Relaxed surfaces of PbSn3Ca8O16 (P2/m)

Miller indices refer to the conventional cell with roughly a = 9.7 Å, b = 6.6 Å, c = 5.8 Å, beta = 90.1°. A slab's termination, or an adsorbate's site, needn't be the most stable one. Unless it was free, the lattice is the bulk crystal's, which may come from another functional.

A (011) slab (16 Ca, 32 O, 2 Pb and 6 Sn atoms), relaxed in r2SCAN with the first 24 atoms held:
56
Lattice="8.7602 0 0 0.0143 9.7289 0 0 0 23.104" pbc="T T F"
O 6.786 1.896 8.626
O 2.421 2.995 8.611
O 8.563 4.401 9.102
Sn 6.277 0.004 9.206
O 4.205 0.477 9.188
Sn 1.904 4.868 9.206
O 8.364 9.259 9.224
O 4.005 5.335 9.309
O 1.387 6.742 9.8
O 5.782 7.841 9.785
Ca 7.792 6.617 9.977
Ca 3.433 7.946 9.997
Ca 2.888 1.786 10.61
Ca 7.247 3.115 10.594
O 0.538 1.951 10.764
O 4.899 3.003 10.787
O 6.573 0.474 11.258
O 2.287 4.397 11.273
Pb 0 0 11.376
Sn 4.387 4.864 11.376
O 6.487 5.332 11.479
O 2.202 9.255 11.494
O 3.875 6.726 11.965
O 8.237 7.778 11.988
Ca 2.125 2.982 6.343
Ca 6.525 1.996 6.357
O 4.243 2.068 6.358
O 8.605 2.964 6.379
O 1.669 0.516 6.958
O 6.163 4.401 7.037
Pb 3.747 0.117 7.124
O 1.459 5.231 7.131
O 5.917 9.384 7.125
Sn 8.15 4.784 7.176
O 7.739 6.712 7.541
O 3.333 7.831 7.579
Ca 0.975 7.868 7.647
Ca 5.39 6.721 7.66
Ca 0.355 1.684 8.43
Ca 4.755 3.23 8.452
Ca 1.545 6.492 12.144
Ca 5.903 8.07 12.141
Ca 5.274 1.884 12.943
O 2.936 1.826 13.047
Ca 0.918 2.999 12.965
O 7.319 3.014 13.026
Sn 6.905 4.95 13.404
Sn 2.554 9.608 13.438
O 4.839 4.491 13.452
O 0.498 0.329 13.574
O 0.137 5.325 13.576
O 4.531 9.213 13.619
Ca 4.167 6.797 14.243
O 6.452 6.775 14.2
O 2.079 7.747 14.182
Ca 8.559 7.729 14.264

A (011) slab (16 Ca, 32 O, 2 Pb and 6 Sn atoms), relaxed in r2SCAN with the first 18 atoms held:
56
Lattice="8.7602 0 0 0.0143 9.7289 0 0 0 23.104" pbc="T T F"
Ca 2.125 2.982 6.341
Ca 6.525 1.996 6.355
O 4.243 2.068 6.356
O 8.605 2.964 6.378
O 1.669 0.516 6.956
O 6.163 4.401 7.036
Pb 3.747 0.117 7.122
O 1.459 5.231 7.13
O 5.917 9.384 7.123
Sn 8.15 4.784 7.174
O 7.739 6.712 7.54
O 3.333 7.831 7.578
Ca 0.975 7.868 7.646
Ca 5.39 6.721 7.658
Ca 0.355 1.684 8.429
Ca 4.755 3.23 8.45
O 6.786 1.896 8.625
O 2.421 2.995 8.61
Sn 6.267 0.018 9.176
O 4.207 0.521 9.224
O 8.579 4.36 9.169
Sn 1.903 4.866 9.18
O 8.357 9.241 9.204
O 3.994 5.367 9.275
O 1.395 6.753 9.711
O 5.791 7.848 9.703
Ca 7.81 6.673 9.893
Ca 3.448 7.922 9.9
Ca 2.875 1.823 10.639
Ca 7.222 3.069 10.622
O 0.523 1.962 10.824
O 4.878 3.004 10.832
O 6.558 0.516 11.251
O 2.291 4.389 11.258
Sn 4.373 4.891 11.343
O 6.47 5.367 11.277
O 2.185 9.216 11.334
Pb 8.739 0.003 11.384
O 3.905 6.78 11.911
O 8.248 7.755 11.945
Ca 1.556 6.516 12.062
Ca 5.901 8.095 12.071
Ca 5.26 1.896 12.935
Ca 0.914 3.037 12.94
O 2.917 1.808 13.015
O 7.305 3.056 12.996
Sn 6.911 5.012 13.251
Sn 2.56 9.572 13.314
O 4.855 4.554 13.388
O 0.511 0.283 13.537
O 0.14 5.347 13.487
O 4.533 9.224 13.557
O 6.463 6.81 14.098
O 2.094 7.727 14.093
Ca 4.186 6.818 14.186
Ca 8.578 7.711 14.215

A (011) slab with H added as an adsorbate (16 Ca, 1 H, 32 O, 2 Pb and 6 Sn atoms, net moment 1 μB), relaxed in r2SCAN with the first 18 atoms held:
57
Lattice="8.7602 0 0 0.0143 9.7289 0 0 0 23.104" pbc="T T F"
Ca 8.559 7.729 6.341
Ca 4.167 6.797 6.363
O 6.452 6.775 6.406
O 2.079 7.747 6.424
O 0.498 0.329 7.032
O 0.137 5.325 7.03
O 4.531 9.213 6.987
O 4.839 4.491 7.154
Sn 6.905 4.95 7.201
Sn 2.554 9.608 7.168
O 2.936 1.826 7.558
Ca 0.918 2.999 7.641
O 7.319 3.014 7.579
Ca 5.274 1.884 7.663
Ca 1.545 6.492 8.462
Ca 5.903 8.07 8.465
O 3.875 6.726 8.64
O 8.237 7.778 8.617
Pb 8.74 0.011 9.166
O 2.284 4.361 9.234
Sn 4.393 4.856 9.185
O 6.492 5.347 9.207
O 2.194 9.199 9.174
O 6.534 0.505 9.319
O 0.522 1.969 9.718
O 4.87 2.969 9.727
Ca 2.902 1.716 9.95
Ca 7.199 3.078 9.92
Ca 7.812 6.674 10.649
Ca 3.442 7.874 10.703
O 1.381 6.706 10.832
O 5.804 7.824 10.876
O 3.986 5.334 11.222
Sn 1.945 4.814 11.264
O 8.348 9.273 11.316
Sn 6.233 0.027 11.407
O 8.623 4.352 11.378
O 4.173 0.422 11.451
O 6.752 1.95 11.939
O 2.375 2.949 11.907
Ca 0.324 1.743 12.052
Ca 4.727 3.218 12.128
Ca 0.888 8.15 12.88
Ca 5.446 6.787 12.984
O 7.882 6.693 13.088
O 3.219 7.631 13.064
Sn 8.07 4.747 13.296
O 6.103 4.53 13.411
O 6.089 9.346 13.445
O 1.7 5.125 13.454
O 1.546 0.572 13.552
H 2.214 5.943 13.623
Pb 3.75 0.005 13.666
O 8.59 3.042 14.15
Ca 6.528 1.868 14.206
O 4.311 2.175 14.202
Ca 2.141 2.766 14.206

A (011) slab with H added as an adsorbate (16 Ca, 1 H, 32 O, 2 Pb and 6 Sn atoms, net moment 1 μB), relaxed in r2SCAN with the first 18 atoms held:
57
Lattice="8.7602 0 0 0.0143 9.7289 0 0 0 23.104" pbc="T T F"
Ca 2.125 2.982 6.341
Ca 6.525 1.996 6.355
O 4.243 2.068 6.356
O 8.605 2.964 6.378
O 1.669 0.516 6.956
O 6.163 4.401 7.036
Pb 3.747 0.117 7.122
O 1.459 5.231 7.13
O 5.917 9.384 7.123
Sn 8.15 4.784 7.174
O 7.739 6.712 7.54
O 3.333 7.831 7.578
Ca 0.975 7.868 7.646
Ca 5.39 6.721 7.658
Ca 0.355 1.684 8.429
Ca 4.755 3.23 8.45
O 6.786 1.896 8.625
O 2.421 2.995 8.61
O 8.341 9.221 9.123
Sn 6.267 0.005 9.166
O 4.206 0.534 9.211
O 8.563 4.393 9.182
Sn 1.901 4.871 9.176
O 4.019 5.374 9.249
O 1.417 6.763 9.741
O 5.804 7.817 9.705
Ca 7.839 6.673 9.899
Ca 3.461 7.958 9.916
Ca 7.249 3.06 10.62
Ca 2.887 1.854 10.67
O 0.55 2.052 10.867
O 4.913 3.028 10.855
O 6.461 0.464 11.23
O 2.335 4.393 11.224
Sn 4.372 4.91 11.282
O 6.46 5.361 11.39
O 2.37 9.292 11.418
Pb 0.053 9.684 11.37
O 3.96 6.77 11.933
Ca 5.945 8.027 12.05
Ca 1.599 6.459 12.124
O 8.258 7.579 12.073
Ca 5.383 1.659 12.849
O 3.07 1.87 13.116
Ca 0.9 2.857 13.057
O 7.227 3.063 13.083
Sn 7.126 5.032 13.279
Sn 2.637 9.611 13.399
O 4.548 4.567 13.465
O 0.318 5.19 13.571
O 4.615 9.177 13.643
H 4.019 3.78 13.681
O 0.658 0.378 13.755
O 2.127 7.728 14.117
O 6.501 6.666 14.209
Ca 4.207 6.887 14.234
Ca 8.647 7.844 14.273

A (011) slab with H added as an adsorbate (16 Ca, 1 H, 32 O, 2 Pb and 6 Sn atoms, net moment 1 μB), relaxed in r2SCAN with the first 18 atoms held:
57
Lattice="8.7602 0 0 0.0143 9.7289 0 0 0 23.104" pbc="T T F"
Ca 8.559 7.729 6.341
Ca 4.167 6.797 6.363
O 6.452 6.775 6.406
O 2.079 7.747 6.424
O 0.498 0.329 7.032
O 0.137 5.325 7.03
O 4.531 9.213 6.987
O 4.839 4.491 7.154
Sn 6.905 4.95 7.201
Sn 2.554 9.608 7.168
O 2.936 1.826 7.558
Ca 0.918 2.999 7.641
O 7.319 3.014 7.579
Ca 5.274 1.884 7.663
Ca 1.545 6.492 8.462
Ca 5.903 8.07 8.465
O 3.875 6.726 8.64
O 8.237 7.778 8.617
Pb 8.745 0.003 9.177
Sn 4.385 4.858 9.192
O 6.472 5.361 9.201
O 2.209 9.221 9.174
O 6.545 0.497 9.325
O 2.293 4.358 9.273
O 0.531 1.955 9.731
O 4.869 2.968 9.712
Ca 2.884 1.749 9.929
Ca 7.214 3.071 9.909
Ca 7.802 6.681 10.632
Ca 3.445 7.94 10.678
O 1.404 6.728 10.817
O 5.783 7.846 10.87
O 8.595 4.348 11.283
Sn 1.918 4.829 11.317
O 3.997 5.298 11.27
O 8.382 9.227 11.323
Sn 6.282 0.019 11.423
O 4.206 0.515 11.485
O 6.795 1.951 11.906
O 2.358 2.928 11.944
Ca 0.32 1.673 12.087
Ca 4.726 3.119 12.065
Ca 5.374 6.592 12.877
Ca 0.977 7.764 12.935
O 7.725 6.647 12.995
O 3.335 7.76 13.008
Sn 8.138 4.713 13.243
O 6.162 4.356 13.444
O 1.435 5.223 13.371
O 6.133 9.486 13.486
Pb 3.909 0.032 13.69
O 1.285 0.344 13.754
O 8.642 2.955 14.137
Ca 6.523 2.041 14.197
O 4.227 2.221 14.228
Ca 2.163 3.162 14.192
H 0.95 0.456 14.649

A (011) slab with H added as an adsorbate (16 Ca, 1 H, 32 O, 2 Pb and 6 Sn atoms, net moment 1 μB), relaxed in r2SCAN with the first 18 atoms held:
57
Lattice="8.7602 0 0 0.0143 9.7289 0 0 0 23.104" pbc="T T F"
Ca 8.559 7.729 6.341
Ca 4.167 6.797 6.363
O 6.452 6.775 6.406
O 2.079 7.747 6.424
O 0.498 0.329 7.032
O 0.137 5.325 7.03
O 4.531 9.213 6.987
O 4.839 4.491 7.154
Sn 6.905 4.95 7.201
Sn 2.554 9.608 7.168
O 2.936 1.826 7.558
Ca 0.918 2.999 7.641
O 7.319 3.014 7.579
Ca 5.274 1.884 7.663
Ca 1.545 6.492 8.462
Ca 5.903 8.07 8.465
O 3.875 6.726 8.64
O 8.237 7.778 8.617
Pb 8.745 0.005 9.176
Sn 4.381 4.85 9.184
O 6.477 5.348 9.198
O 2.201 9.198 9.174
O 6.533 0.5 9.325
O 2.287 4.37 9.25
O 0.526 1.955 9.728
O 4.872 2.963 9.728
Ca 7.207 3.065 9.92
Ca 2.899 1.723 9.954
Ca 7.809 6.648 10.62
Ca 3.457 7.857 10.68
O 1.39 6.742 10.814
O 5.806 7.823 10.876
O 3.996 5.339 11.228
O 8.604 4.358 11.306
Sn 1.93 4.837 11.301
O 8.337 9.274 11.342
Sn 6.229 0.023 11.41
O 4.155 0.386 11.462
O 6.745 1.932 11.943
O 2.399 2.951 11.901
Ca 0.341 1.72 12.078
Ca 4.753 3.268 12.102
Ca 0.875 8.065 12.856
O 7.839 6.722 13.02
Ca 5.549 6.763 12.983
O 3.266 7.475 13.082
Sn 8.221 4.778 13.274
H 2.838 6.631 13.345
O 6.231 4.481 13.443
O 1.542 5.191 13.381
O 1.605 0.494 13.528
O 6.016 9.334 13.468
Pb 3.785 0.165 13.684
O 8.626 2.991 14.125
Ca 6.54 2.082 14.21
O 4.293 2.282 14.188
Ca 2.147 2.988 14.179

A (011) slab with H added as an adsorbate (16 Ca, 1 H, 32 O, 2 Pb and 6 Sn atoms, net moment 1 μB), relaxed in r2SCAN with the first 18 atoms held:
57
Lattice="8.7602 0 0 0.0143 9.7289 0 0 0 23.104" pbc="T T F"
Ca 8.559 7.729 6.341
Ca 4.167 6.797 6.363
O 6.452 6.775 6.406
O 2.079 7.747 6.424
O 0.498 0.329 7.032
O 0.137 5.325 7.03
O 4.531 9.213 6.987
O 4.839 4.491 7.154
Sn 6.905 4.95 7.201
Sn 2.554 9.608 7.168
O 2.936 1.826 7.558
Ca 0.918 2.999 7.641
O 7.319 3.014 7.579
Ca 5.274 1.884 7.663
Ca 1.545 6.492 8.462
Ca 5.903 8.07 8.465
O 3.875 6.726 8.64
O 8.237 7.778 8.617
Pb 8.754 0.005 9.168
Sn 4.379 4.853 9.188
O 6.467 5.371 9.201
O 2.217 9.231 9.177
O 6.539 0.497 9.29
O 2.286 4.365 9.274
O 0.52 1.958 9.735
O 4.869 2.963 9.712
Ca 2.875 1.753 9.937
Ca 7.22 3.098 9.927
Ca 7.812 6.708 10.652
Ca 3.445 7.941 10.675
O 1.413 6.747 10.828
O 5.779 7.849 10.881
O 8.563 4.423 11.288
Sn 1.906 4.84 11.333
O 3.995 5.29 11.259
O 8.355 9.209 11.293
Sn 6.274 0.035 11.351
O 4.25 0.504 11.516
O 6.772 1.926 11.915
O 2.353 2.941 11.92
Ca 0.33 1.623 12.112
Ca 4.711 3.093 12.07
Ca 5.294 6.479 12.827
Ca 1.023 7.844 12.946
O 3.366 7.715 13.006
O 7.702 6.733 13.078
Sn 8.148 4.768 13.263
O 6.167 4.366 13.41
O 1.432 5.211 13.377
O 6.439 9.433 13.496
O 1.555 0.441 13.561
H 6.96 8.622 13.62
Pb 3.663 0.046 13.7
O 8.597 2.99 14.126
Ca 6.537 2.082 14.216
O 4.262 2.182 14.214
Ca 2.105 2.967 14.185

A (011) slab (16 Ca, 32 O, 2 Pb and 6 Sn atoms), relaxed in r2SCAN with the first 18 atoms held:
56
Lattice="8.7602 0 0 0.0143 9.7289 0 0 0 23.104" pbc="T T F"
Ca 8.559 7.729 6.341
Ca 4.167 6.797 6.363
O 6.452 6.775 6.406
O 2.079 7.747 6.424
O 0.498 0.329 7.032
O 0.137 5.325 7.03
O 4.531 9.213 6.987
O 4.839 4.491 7.154
Sn 6.905 4.95 7.201
Sn 2.554 9.608 7.168
O 2.936 1.826 7.558
Ca 0.918 2.999 7.641
O 7.319 3.014 7.579
Ca 5.274 1.884 7.663
Ca 1.545 6.492 8.462
Ca 5.903 8.07 8.465
O 3.875 6.726 8.64
O 8.237 7.778 8.617
Sn 4.389 4.864 9.196
O 6.476 5.366 9.198
O 2.198 9.203 9.168
Pb 8.771 9.725 9.18
O 6.565 0.496 9.309
O 2.297 4.364 9.285
O 0.528 1.949 9.734
O 4.885 2.984 9.723
Ca 2.878 1.792 9.907
Ca 7.224 3.069 9.919
Ca 7.809 6.67 10.649
Ca 3.446 7.896 10.657
O 1.405 6.737 10.841
O 5.791 7.836 10.864
O 4.21 0.499 11.305
O 8.588 4.359 11.294
O 4.001 5.341 11.273
Sn 6.275 0.013 11.386
Sn 1.921 4.838 11.351
O 8.36 9.224 11.361
O 6.778 1.919 11.925
O 2.397 2.94 11.927
Ca 0.357 1.649 12.094
Ca 4.745 3.206 12.075
Ca 5.404 6.683 12.934
O 7.754 6.665 13.026
Ca 0.987 7.842 12.953
O 3.353 7.827 13.039
Sn 8.15 4.716 13.265
Pb 3.741 0.138 13.398
O 1.444 5.168 13.398
O 6.164 4.377 13.47
O 5.911 9.429 13.454
O 1.665 0.499 13.596
O 8.597 2.924 14.113
Ca 6.514 2.003 14.196
O 4.232 2.082 14.182
Ca 2.107 2.952 14.199
